Relaxed structures: Im-3m Li(110) on Pnma Ni2Si(100)

12 cells of Li(110) on 4 of Ni2Si(100), with [001] along [001]; the film is strained by +0.7% and +0.4% in the plane and −0.4% along its normal. The learned potential PET-MAD placed the film on the substrate, for up to three pairs of terminations. DFT then relaxed up to 6 Å on each side of the interface, with the rest of the substrate held and the rest of the film rigid, and the same atoms of each slab alone.

The interface (Li60Ni80Si40), relaxed in r2SCAN+rVV10:
180
Lattice="0 6.9961 0 -14.7919 0 0 0 0 35.84" pbc="T T F"
Ni -13.868 0.457 6.963
Ni -10.17 0.457 6.963
Ni -6.472 0.457 6.963
Ni -2.774 0.457 6.963
Si -13.867 2.733 7.048
Si -10.169 2.733 7.048
Si -6.471 2.733 7.048
Si -2.773 2.733 7.048
Si -12.019 6.284 7.428
Si -8.321 6.284 7.428
Si -4.623 6.284 7.428
Si -0.925 6.284 7.428
Ni -12.019 3.982 7.558
Ni -8.321 3.982 7.558
Ni -4.623 3.982 7.558
Ni -0.925 3.982 7.558
Ni -12.019 1.614 8.12
Ni -8.321 1.614 8.12
Ni -4.623 1.614 8.12
Ni -0.925 1.614 8.12
Ni -13.867 5.438 8.52
Ni -10.169 5.438 8.52
Ni -6.471 5.438 8.52
Ni -2.773 5.438 8.52
Si -13.866 0.747 9.281
Si -10.168 0.747 9.281
Si -6.47 0.747 9.281
Si -2.772 0.747 9.281
Ni -13.867 3.05 9.319
Ni -10.169 3.05 9.319
Ni -6.471 3.05 9.319
Ni -2.773 3.05 9.319
Si -12.017 4.261 9.827
Si -8.319 4.261 9.827
Si -4.621 4.261 9.827
Si -0.923 4.261 9.827
Ni -12.018 6.555 9.906
Ni -8.32 6.555 9.906
Ni -4.622 6.555 9.906
Ni -0.924 6.555 9.906
Ni -12.019 1.965 10.614
Ni -8.321 1.965 10.614
Ni -4.623 1.965 10.614
Ni -0.925 1.965 10.614
Ni -13.868 4.97 11.018
Ni -10.17 4.97 11.018
Ni -6.472 4.97 11.018
Ni -2.774 4.97 11.018
Ni -13.868 0.415 11.59
Ni -10.17 0.415 11.59
Ni -6.472 0.415 11.59
Ni -2.774 0.415 11.59
Si -13.867 2.7 11.797
Si -10.169 2.7 11.797
Si -6.471 2.7 11.797
Si -2.773 2.7 11.797
Si -12.018 6.198 12.2
Si -8.32 6.198 12.2
Si -4.622 6.198 12.2
Si -0.924 6.198 12.2
Ni -12.018 3.917 12.386
Ni -8.32 3.917 12.386
Ni -4.622 3.917 12.386
Ni -0.924 3.917 12.386
Ni -12.023 1.394 13.066
Ni -8.307 1.389 13.061
Ni -4.634 1.384 13.063
Ni -0.923 1.393 13.063
Ni -13.869 5.611 13.471
Ni -10.165 5.612 13.475
Ni -6.464 5.635 13.478
Ni -2.784 5.62 13.482
Ni -13.863 3.075 14.022
Ni -10.161 3.088 14.003
Ni -6.472 3.092 14.005
Ni -2.785 3.092 14.004
Si -13.869 0.825 14.398
Si -10.161 0.829 14.379
Si -6.465 0.836 14.434
Si -2.788 0.829 14.387
Si -12.015 4.285 14.666
Si -8.32 4.279 14.687
Si -4.63 4.288 14.682
Si -0.922 4.293 14.658
Ni -12.016 6.563 14.969
Ni -8.322 6.564 14.989
Ni -4.621 6.552 15.043
Ni -0.931 6.567 14.976
Ni -11.971 2.106 15.482
Ni -8.318 2.073 15.468
Ni -4.624 2.071 15.467
Ni -0.968 2.118 15.46
Ni -13.866 4.915 15.838
Ni -6.494 5.008 15.85
Ni -10.205 4.942 15.858
Ni -2.721 4.945 15.864
Ni -13.874 0.36 16.605
Ni -10.166 0.424 16.608
Ni -2.785 0.419 16.617
Ni -6.456 0.47 16.676
Si -13.864 2.652 16.892
Si -10.195 2.706 17.133
Si -2.755 2.739 17.09
Ni -8.327 3.96 17.109
Ni -4.637 3.989 17.053
Si -6.471 2.748 17.336
Ni -12.056 3.954 17.275
Ni -0.871 3.956 17.291
Si -11.966 6.255 17.343
Si -8.301 6.263 17.347
Si -0.986 6.249 17.368
Si -4.633 6.288 17.467
Ni -0.897 1.529 17.814
Ni -12.074 1.512 17.87
Ni -8.361 1.531 17.86
Ni -4.561 1.572 17.871
Ni -10.117 5.202 18.25
Ni -13.861 5.362 18.184
Ni -2.841 5.124 18.266
Ni -6.47 5.199 18.26
Li -2.705 0.455 19.175
Li -10.224 0.555 19.236
Li -6.434 0.849 19.27
Li -14.027 0.545 19.372
Li -13.761 3.188 19.35
Li -4.85 3.506 19.427
Li -8.068 3.407 19.497
Li -2.083 2.956 19.558
Li -10.889 3.15 19.555
Li -0.916 5.324 19.823
Li -12.068 5.571 19.852
Li -8.227 6.04 19.883
Li -4.677 6.016 20.186
Li -12.074 0.764 21.699
Li -4.435 1.841 21.676
Li -9.217 2.011 21.818
Li -6.567 4.165 21.817
Li -2.864 4.393 21.847
Li -2.057 0.242 21.896
Li -0.166 2.359 21.856
Li -9.835 5.415 21.866
Li -14.236 5.639 22.005
Li -6.876 0.262 22.052
Li -12.16 3.672 22.052
Li -14.456 0.362 24.374
Li -9.525 0.362 24.374
Li -4.595 0.362 24.374
Li -11.991 2.111 24.374
Li -7.06 2.111 24.374
Li -2.129 2.111 24.374
Li -14.456 3.86 24.374
Li -9.525 3.86 24.374
Li -4.595 3.86 24.374
Li -11.991 5.609 24.374
Li -7.06 5.609 24.374
Li -2.129 5.609 24.374
Li -11.993 0.365 26.783
Li -7.063 0.365 26.783
Li -2.132 0.365 26.783
Li -14.459 2.114 26.783
Li -9.528 2.114 26.783
Li -4.597 2.114 26.783
Li -11.993 3.863 26.783
Li -7.063 3.863 26.783
Li -2.132 3.863 26.783
Li -14.459 5.612 26.783
Li -9.528 5.612 26.783
Li -4.597 5.612 26.783
Li -14.467 0.367 29.139
Li -9.536 0.367 29.139
Li -4.606 0.367 29.139
Li -12.002 2.116 29.139
Li -7.071 2.116 29.139
Li -2.14 2.116 29.139
Li -14.467 3.865 29.139
Li -9.536 3.865 29.139
Li -4.606 3.865 29.139
Li -12.002 5.614 29.139
Li -7.071 5.614 29.139
Li -2.14 5.614 29.139

The strained slab of Im-3m Li(110) alone (Li60), relaxed in r2SCAN+rVV10:
60
Lattice="0 6.9961 0 -14.7919 0 0 0 0 23.04" pbc="T T F"
Li -14.485 0.363 6.587
Li -9.554 0.363 6.587
Li -4.623 0.363 6.587
Li -12.019 2.112 6.587
Li -7.089 2.112 6.587
Li -2.158 2.112 6.587
Li -14.485 3.861 6.587
Li -9.554 3.861 6.587
Li -4.623 3.861 6.587
Li -12.019 5.61 6.587
Li -7.089 5.61 6.587
Li -2.158 5.61 6.587
Li -12.012 0.362 9
Li -7.081 0.362 9
Li -2.15 0.362 9
Li -14.477 2.111 9
Li -9.546 2.111 9
Li -4.616 2.111 9
Li -12.012 3.86 9
Li -7.081 3.86 9
Li -2.15 3.86 9
Li -14.477 5.609 9
Li -9.546 5.609 9
Li -4.616 5.609 9
Li -14.474 0.36 11.517
Li -9.543 0.36 11.517
Li -4.612 0.36 11.517
Li -12.008 2.109 11.517
Li -7.078 2.109 11.517
Li -2.147 2.109 11.517
Li -14.474 3.858 11.517
Li -9.543 3.858 11.517
Li -4.612 3.858 11.517
Li -12.008 5.607 11.517
Li -7.078 5.607 11.517
Li -2.147 5.607 11.517
Li -12.011 0.363 13.926
Li -7.08 0.363 13.926
Li -2.15 0.363 13.926
Li -14.476 2.112 13.926
Li -9.546 2.112 13.926
Li -4.615 2.112 13.926
Li -12.011 3.861 13.926
Li -7.08 3.861 13.926
Li -2.15 3.861 13.926
Li -14.476 5.61 13.926
Li -9.546 5.61 13.926
Li -4.615 5.61 13.926
Li -14.485 0.365 16.281
Li -9.554 0.365 16.281
Li -4.623 0.365 16.281
Li -12.019 2.114 16.281
Li -7.089 2.114 16.281
Li -2.158 2.114 16.281
Li -14.485 3.863 16.281
Li -9.554 3.863 16.281
Li -4.623 3.863 16.281
Li -12.019 5.612 16.281
Li -7.089 5.612 16.281
Li -2.158 5.612 16.281

The interface (Li60Ni80Si40), relaxed in r2SCAN+rVV10:
180
Lattice="0 6.9961 0 -14.7919 0 0 0 0 35.84" pbc="T T F"
Ni -13.867 4.843 6.81
Ni -10.169 4.843 6.81
Ni -6.471 4.843 6.81
Ni -2.773 4.843 6.81
Ni -13.865 0.346 7.429
Ni -10.167 0.346 7.429
Ni -6.469 0.346 7.429
Ni -2.771 0.346 7.429
Si -13.865 2.627 7.463
Si -10.167 2.627 7.463
Si -6.469 2.627 7.463
Si -2.771 2.627 7.463
Si -12.016 6.073 7.514
Si -8.318 6.073 7.514
Si -4.62 6.073 7.514
Si -0.922 6.073 7.514
Ni -12.017 3.864 8.12
Ni -8.319 3.864 8.12
Ni -4.621 3.864 8.12
Ni -0.923 3.864 8.12
Ni -12.017 1.465 8.587
Ni -8.319 1.465 8.587
Ni -4.621 1.465 8.587
Ni -0.923 1.465 8.587
Ni -13.865 5.466 9.111
Ni -10.167 5.466 9.111
Ni -6.469 5.466 9.111
Ni -2.771 5.466 9.111
Si -13.865 0.732 9.79
Si -10.167 0.732 9.79
Si -6.469 0.732 9.79
Si -2.771 0.732 9.79
Ni -13.867 3.023 9.753
Ni -10.169 3.023 9.753
Ni -6.471 3.023 9.753
Ni -2.773 3.023 9.753
Si -12.017 4.254 10.353
Si -8.319 4.254 10.353
Si -4.621 4.254 10.353
Si -0.923 4.254 10.353
Ni -12.017 6.543 10.439
Ni -8.319 6.543 10.439
Ni -4.621 6.543 10.439
Ni -0.923 6.543 10.439
Ni -12.02 1.973 11.084
Ni -8.322 1.973 11.084
Ni -4.624 1.973 11.084
Ni -0.926 1.973 11.084
Ni -13.868 4.97 11.526
Ni -10.17 4.97 11.526
Ni -6.472 4.97 11.526
Ni -2.774 4.97 11.526
Ni -13.867 0.418 12.105
Ni -10.169 0.418 12.105
Ni -6.471 0.418 12.105
Ni -2.773 0.418 12.105
Si -13.867 2.7 12.291
Si -10.169 2.7 12.291
Si -6.471 2.7 12.291
Si -2.773 2.7 12.291
Si -12.018 6.198 12.695
Si -8.32 6.198 12.695
Si -4.622 6.198 12.695
Si -0.924 6.198 12.695
Ni -12.018 3.917 12.881
Ni -8.32 3.917 12.881
Ni -4.622 3.917 12.881
Ni -0.924 3.917 12.881
Ni -12.039 1.439 13.518
Ni -8.298 1.439 13.52
Ni -4.608 1.416 13.533
Ni -0.94 1.417 13.533
Ni -10.169 5.514 13.952
Ni -13.88 5.565 13.957
Ni -6.46 5.566 13.957
Ni -2.773 5.573 13.967
Ni -13.883 3.081 14.508
Ni -6.455 3.081 14.508
Ni -2.774 3.082 14.517
Ni -10.169 3.058 14.57
Si -10.169 0.778 14.672
Si -13.887 0.812 14.804
Si -6.452 0.812 14.809
Si -2.773 0.825 14.858
Si -12.036 4.25 15.199
Si -8.302 4.249 15.199
Si -4.63 4.255 15.211
Si -0.917 4.256 15.211
Ni -12.02 6.548 15.306
Ni -8.319 6.547 15.31
Ni -4.617 6.549 15.378
Ni -0.93 6.549 15.38
Ni -12.091 2.037 15.943
Ni -8.247 2.037 15.945
Ni -4.613 2.045 15.957
Ni -0.934 2.047 15.956
Ni -2.774 4.896 16.423
Ni -13.853 4.987 16.404
Ni -10.169 4.976 16.416
Ni -6.485 4.989 16.402
Ni -10.17 0.403 16.862
Ni -13.817 0.422 17.025
Ni -6.524 0.421 17.032
Ni -2.774 0.349 17.066
Si -10.17 2.664 17.213
Si -2.775 2.603 17.626
Si -11.975 6.226 17.601
Si -8.368 6.229 17.609
Si -4.667 6.157 17.643
Si -0.879 6.157 17.648
Ni -12.007 3.918 17.656
Ni -8.33 3.921 17.656
Ni -4.683 3.866 17.68
Ni -0.866 3.867 17.681
Si -13.79 2.58 17.817
Si -6.551 2.579 17.824
Ni -4.649 1.36 18.324
Ni -0.901 1.362 18.32
Ni -11.801 1.462 18.358
Ni -8.544 1.467 18.363
Li -2.775 4.855 18.972
Li -13.714 5.02 19.037
Li -6.612 5.029 19.026
Li -10.16 3.833 19.38
Li -10.182 6.58 19.449
Li -13.675 0.646 19.62
Li -6.685 0.659 19.645
Li -2.772 1.238 19.928
Li -4.79 3.15 20.032
Li -0.751 3.147 20.03
Li -4.527 6.248 20.254
Li -1.023 6.235 20.264
Li -12.533 3.019 20.577
Li -7.786 3.075 20.613
Li -10.119 1.52 21.381
Li -8.019 6.397 21.789
Li -12.33 6.537 21.805
Li -5.316 1.256 22.178
Li -0.229 1.264 22.175
Li -2.757 3.325 22.174
Li -10.258 4.584 22.24
Li -14.65 4.75 22.299
Li -5.608 4.754 22.305
Li -2.767 6.425 22.41
Li -12.622 1.248 24.597
Li -7.691 1.248 24.597
Li -2.761 1.248 24.597
Li -10.157 2.997 24.597
Li -5.226 2.997 24.597
Li -0.295 2.997 24.597
Li -12.622 4.746 24.597
Li -7.691 4.746 24.597
Li -2.761 4.746 24.597
Li -10.157 6.495 24.597
Li -5.226 6.495 24.597
Li -0.295 6.495 24.597
Li -10.159 1.251 27.006
Li -5.228 1.251 27.006
Li -0.298 1.251 27.006
Li -12.624 3 27.006
Li -7.694 3 27.006
Li -2.763 3 27.006
Li -10.159 4.749 27.006
Li -5.228 4.749 27.006
Li -0.298 4.749 27.006
Li -12.624 6.498 27.006
Li -7.694 6.498 27.006
Li -2.763 6.498 27.006
Li -12.633 1.253 29.361
Li -7.702 1.253 29.361
Li -2.771 1.253 29.361
Li -10.167 3.002 29.361
Li -5.237 3.002 29.361
Li -0.306 3.002 29.361
Li -12.633 4.751 29.361
Li -7.702 4.751 29.361
Li -2.771 4.751 29.361
Li -10.167 6.5 29.361
Li -5.237 6.5 29.361
Li -0.306 6.5 29.361

The interface (Li60Ni80Si40), relaxed in r2SCAN+rVV10:
180
Lattice="0 6.9961 0 -14.7919 0 0 0 0 35.84" pbc="T T F"
Ni -12.016 1.722 6.722
Ni -8.318 1.722 6.722
Ni -4.62 1.722 6.722
Ni -0.922 1.722 6.722
Ni -13.866 4.984 7.007
Ni -10.168 4.984 7.007
Ni -6.47 4.984 7.007
Ni -2.772 4.984 7.007
Si -13.866 2.739 7.559
Si -10.168 2.739 7.559
Si -6.47 2.739 7.559
Si -2.772 2.739 7.559
Si -12.016 6.193 7.653
Si -8.318 6.193 7.653
Si -4.62 6.193 7.653
Si -0.922 6.193 7.653
Ni -13.866 0.436 7.771
Ni -10.168 0.436 7.771
Ni -6.47 0.436 7.771
Ni -2.772 0.436 7.771
Ni -12.016 3.917 8.262
Ni -8.318 3.917 8.262
Ni -4.62 3.917 8.262
Ni -0.922 3.917 8.262
Ni -12.017 1.501 9.039
Ni -8.319 1.501 9.039
Ni -4.621 1.501 9.039
Ni -0.923 1.501 9.039
Ni -13.865 5.511 9.364
Ni -10.167 5.511 9.364
Ni -6.469 5.511 9.364
Ni -2.771 5.511 9.364
Ni -13.866 3.04 9.925
Ni -10.168 3.04 9.925
Ni -6.471 3.04 9.925
Ni -2.772 3.04 9.925
Si -13.866 0.74 10.15
Si -10.168 0.74 10.15
Si -6.47 0.74 10.15
Si -2.772 0.74 10.15
Si -12.017 4.264 10.531
Si -8.319 4.264 10.531
Si -4.621 4.264 10.531
Si -0.923 4.264 10.531
Ni -12.017 6.542 10.784
Ni -8.319 6.542 10.784
Ni -4.621 6.542 10.784
Ni -0.923 6.542 10.784
Ni -12.02 2.028 11.407
Ni -8.322 2.028 11.407
Ni -4.624 2.028 11.407
Ni -0.926 2.028 11.407
Ni -13.867 4.943 11.793
Ni -10.169 4.943 11.793
Ni -6.471 4.943 11.793
Ni -2.773 4.943 11.793
Ni -13.867 0.418 12.423
Ni -10.169 0.418 12.423
Ni -6.471 0.418 12.423
Ni -2.773 0.418 12.423
Si -13.867 2.7 12.609
Si -10.169 2.7 12.609
Si -6.471 2.7 12.609
Si -2.773 2.7 12.609
Si -12.02 6.181 13.019
Si -8.321 6.18 13.019
Si -4.622 6.181 13.019
Si -0.924 6.181 13.02
Ni -12.02 3.903 13.245
Ni -8.321 3.902 13.248
Ni -4.621 3.904 13.246
Ni -0.925 3.905 13.249
Ni -12.014 1.423 13.828
Ni -8.324 1.423 13.831
Ni -4.625 1.426 13.825
Ni -0.925 1.425 13.828
Ni -13.87 5.518 14.241
Ni -10.175 5.516 14.234
Ni -6.471 5.512 14.231
Ni -2.768 5.516 14.239
Ni -10.173 3.048 14.903
Ni -6.472 3.047 14.901
Ni -13.87 3.054 14.898
Ni -2.773 3.052 14.901
Si -13.869 0.768 15.07
Si -10.174 0.762 15.094
Si -6.472 0.762 15.082
Si -2.771 0.765 15.068
Si -8.323 4.234 15.54
Si -4.619 4.245 15.533
Si -12.024 4.25 15.531
Si -0.926 4.255 15.54
Ni -12.024 6.537 15.604
Ni -8.321 6.53 15.584
Ni -4.621 6.536 15.585
Ni -0.923 6.542 15.615
Ni -12.029 1.985 16.295
Ni -8.32 1.973 16.301
Ni -4.623 1.978 16.293
Ni -0.922 2.003 16.299
Ni -13.87 5.045 16.733
Ni -10.155 5.03 16.705
Ni -6.485 5.021 16.703
Ni -2.78 5.047 16.727
Ni -6.467 0.436 17.341
Ni -13.882 0.492 17.328
Ni -2.756 0.477 17.321
Ni -10.184 0.437 17.351
Si -10.158 2.737 17.482
Si -6.482 2.732 17.503
Si -13.872 2.77 17.534
Si -2.783 2.762 17.503
Si -8.32 6.165 17.83
Si -4.589 6.208 17.837
Ni -11.985 3.932 17.943
Si -12.074 6.218 17.867
Si -0.908 6.241 17.893
Ni -8.321 3.899 18.041
Ni -4.654 3.924 17.958
Ni -0.941 3.959 17.979
Li -8.322 1.352 19.005
Li -12.029 1.516 18.969
Li -4.607 1.46 18.98
Li -0.958 1.607 19.046
Li -10.231 5.689 19.426
Li -6.408 5.682 19.45
Li -2.733 6.328 19.645
Li -3.007 3.744 19.845
Li -13.708 3.965 19.784
Li -13.902 6.599 19.759
Li -6.548 3.142 19.992
Li -10.076 3.159 19.965
Li -10.903 0.431 21.878
Li -6.138 0.484 21.939
Li -1.047 4.029 21.947
Li -8.436 5.399 21.858
Li -13.496 2.013 22.034
Li -1.136 0.28 22.056
Li -3.546 2.015 22.09
Li -8.505 2.242 22.217
Li -11.248 3.924 22.248
Li -3.772 5.679 22.228
Li -5.85 3.87 22.419
Li -13.354 5.732 22.391
Li -13.482 0.398 24.632
Li -8.551 0.398 24.632
Li -3.62 0.398 24.632
Li -11.016 2.147 24.632
Li -6.086 2.147 24.632
Li -1.155 2.147 24.632
Li -13.482 3.896 24.632
Li -8.551 3.896 24.632
Li -3.62 3.896 24.632
Li -11.016 5.645 24.632
Li -6.086 5.645 24.632
Li -1.155 5.645 24.632
Li -11.019 0.4 27.041
Li -6.088 0.4 27.041
Li -1.157 0.4 27.041
Li -13.484 2.149 27.041
Li -8.553 2.149 27.041
Li -3.623 2.149 27.041
Li -11.019 3.898 27.041
Li -6.088 3.898 27.041
Li -1.157 3.898 27.041
Li -13.484 5.647 27.041
Li -8.553 5.647 27.041
Li -3.623 5.647 27.041
Li -13.492 0.402 29.396
Li -8.562 0.402 29.396
Li -3.631 0.402 29.396
Li -11.027 2.151 29.396
Li -6.096 2.151 29.396
Li -1.166 2.151 29.396
Li -13.492 3.9 29.396
Li -8.562 3.9 29.396
Li -3.631 3.9 29.396
Li -11.027 5.649 29.396
Li -6.096 5.649 29.396
Li -1.166 5.649 29.396
